Relaxed structures: I41/amd LuPO4(100) on P63/mmc MoSe2(0001)

1 cell of LuPO4(100) on 4 of MoSe2(0001), with [001] along [1-100]; the film is strained by −1.3% and −3.0% in the plane and +1.4% along its normal. The learned potential PET-MAD placed the film on the substrate, for up to three pairs of terminations. DFT then relaxed up to 6 Å on each side of the interface, with the rest of the substrate held and the rest of the film rigid, and the same atoms of each slab alone.

The interface (12 Lu, 16 Mo, 48 O, 12 P and 32 Se atoms), relaxed in r2SCAN+rVV10:
120
Lattice="0 5.733 0 -6.6199 0 0 0 0 60.48" pbc="T T F"
Se -4.96 0.955 7.7
Se -1.65 0.955 7.7
Se -6.615 3.822 7.7
Se -3.305 3.822 7.7
Mo -6.617 1.91 9.355
Mo -3.307 1.91 9.355
Mo -4.962 4.777 9.355
Mo -1.652 4.777 9.355
Se -4.962 0.954 11.004
Se -1.653 0.954 11.004
Se -6.617 3.821 11.004
Se -3.307 3.821 11.004
Se -3.31 1.911 14.289
Se 0 1.911 14.289
Se -4.965 4.777 14.289
Se -1.655 4.777 14.289
Mo -4.965 0.956 15.948
Mo -1.655 0.956 15.948
Mo -3.31 3.822 15.948
Mo 0 3.822 15.948
Se -3.31 1.911 17.607
Se 0 1.911 17.607
Se -4.965 4.777 17.607
Se -1.655 4.777 17.607
Se -4.965 0.956 20.851
Se -1.655 0.956 20.851
Se -3.31 3.822 20.851
Se 0 3.822 20.851
Mo -3.31 1.911 22.511
Mo 0 1.911 22.511
Mo -4.965 4.777 22.511
Mo -1.655 4.777 22.511
Se -4.965 0.956 24.17
Se -1.655 0.956 24.17
Se -3.31 3.822 24.17
Se 0 3.822 24.17
Se -3.321 1.965 27.427
Se -0.006 1.965 27.427
Se -4.974 4.813 27.447
Se -1.664 4.81 27.443
Mo -4.974 1.002 29.081
Mo -1.664 1.003 29.072
Mo -3.318 3.864 29.108
Mo -0.009 3.864 29.108
Se -3.313 1.939 30.73
Se -0.015 1.94 30.731
Se -4.974 4.836 30.764
Se -1.664 4.846 30.758
O -4.976 2.297 33.279
O -1.672 2.885 33.268
O -2.845 0.892 34.385
O -0.494 0.89 34.376
P -1.669 1.891 34.397
P -4.98 3.292 34.407
O -6.155 4.292 34.389
O -3.804 4.29 34.4
Lu -4.98 0.485 34.524
Lu -1.669 4.697 34.507
O -4.988 2.423 35.693
O -1.662 2.758 35.684
O -1.668 5.218 36.656
O -4.982 5.702 36.66
P -1.675 0.429 37.864
O -2.866 1.387 37.854
O -0.476 1.375 37.872
Lu -4.982 1.895 37.863
Lu -1.669 3.293 37.859
O -6.176 3.813 37.875
O -3.785 3.801 37.857
P -4.975 4.757 37.867
O -1.696 5.242 39.08
O -4.954 5.681 39.08
O -5.005 2.374 40.052
O -1.65 2.814 40.052
Lu -4.986 0.436 41.267
O -0.488 0.94 41.266
O -2.873 0.954 41.269
P -1.671 1.893 41.267
P -4.983 3.295 41.266
O -3.782 4.236 41.268
O -6.165 4.251 41.264
Lu -1.671 4.751 41.267
O -5.006 2.376 42.482
O -1.644 2.814 42.482
O -1.694 5.24 43.453
O -4.96 5.681 43.454
P -1.673 0.428 44.668
O -2.855 1.384 44.666
O -0.472 1.369 44.67
Lu -4.981 1.885 44.669
Lu -1.676 3.302 44.669
O -6.183 3.821 44.67
O -3.798 3.806 44.667
P -4.981 4.76 44.669
O -1.696 5.242 45.884
O -4.954 5.681 45.883
O -5.005 2.374 46.855
O -1.65 2.814 46.856
Lu -4.98 0.418 48.096
O -2.866 0.962 48.073
O -0.477 0.951 48.084
P -1.667 1.902 48.075
P -4.987 3.286 48.074
O -6.176 4.237 48.084
O -3.789 4.228 48.071
Lu -1.674 4.771 48.099
O -4.983 2.358 49.287
O -1.671 2.831 49.288
O -1.671 5.31 50.294
O -4.98 5.607 50.293
Lu -4.981 1.826 51.441
Lu -1.67 3.356 51.443
P -1.671 0.419 51.602
O -2.843 1.418 51.613
O -0.498 1.418 51.611
O -6.153 3.765 51.611
O -3.806 3.766 51.609
P -4.979 4.763 51.601
O -4.981 0.028 52.723
O -1.671 5.155 52.725

The strained slab of I41/amd LuPO4(100) alone (12 Lu, 48 O and 12 P atoms), relaxed in r2SCAN+rVV10:
72
Lattice="0 5.733 0 -6.6199 0 0 0 0 33.6" pbc="T T F"
O -4.981 2.313 7.088
O -1.677 2.923 7.089
O -2.847 0.916 8.203
O -0.501 0.915 8.193
P -1.673 1.921 8.208
P -4.985 3.315 8.208
O -6.157 4.322 8.193
O -3.811 4.32 8.203
Lu -4.984 0.519 8.363
Lu -1.674 4.717 8.363
O -4.992 2.459 9.51
O -1.667 2.777 9.51
O -1.674 5.241 10.493
O -4.987 5.728 10.493
P -1.681 0.454 11.699
O -2.871 1.41 11.685
O -0.481 1.399 11.704
Lu -4.988 1.922 11.689
Lu -1.674 3.314 11.689
O -6.181 3.838 11.704
O -3.79 3.826 11.686
P -4.981 4.782 11.699
O -1.702 5.266 12.912
O -4.96 5.704 12.912
O -5.011 2.397 13.884
O -1.656 2.837 13.884
Lu -4.992 0.459 15.1
O -2.879 0.978 15.101
O -0.494 0.963 15.098
P -1.677 1.917 15.099
P -4.989 3.318 15.098
O -6.171 4.274 15.096
O -3.788 4.259 15.1
Lu -1.677 4.775 15.099
O -5.012 2.399 16.314
O -1.65 2.838 16.314
O -1.7 5.264 17.285
O -4.966 5.704 17.286
P -1.679 0.452 18.5
O -2.861 1.408 18.498
O -0.478 1.393 18.502
Lu -4.987 1.908 18.501
Lu -1.682 3.326 18.501
O -6.189 3.844 18.502
O -3.804 3.83 18.499
P -4.987 4.784 18.501
O -1.702 5.266 19.716
O -4.96 5.704 19.715
O -5.011 2.397 20.687
O -1.656 2.837 20.688
Lu -4.986 0.442 21.928
O -2.872 0.985 21.905
O -0.483 0.974 21.917
P -1.673 1.926 21.907
P -4.993 3.31 21.906
O -6.182 4.261 21.916
O -3.795 4.251 21.904
Lu -1.68 4.794 21.931
O -4.989 2.381 23.119
O -1.677 2.855 23.12
O -1.677 5.333 24.127
O -4.986 5.63 24.125
Lu -4.987 1.849 25.273
Lu -1.676 3.38 25.275
P -1.677 0.443 25.434
O -2.849 1.441 25.445
O -0.504 1.442 25.444
O -6.159 3.789 25.443
O -3.812 3.789 25.442
P -4.985 4.787 25.433
O -4.987 0.051 26.555
O -1.677 5.179 26.557
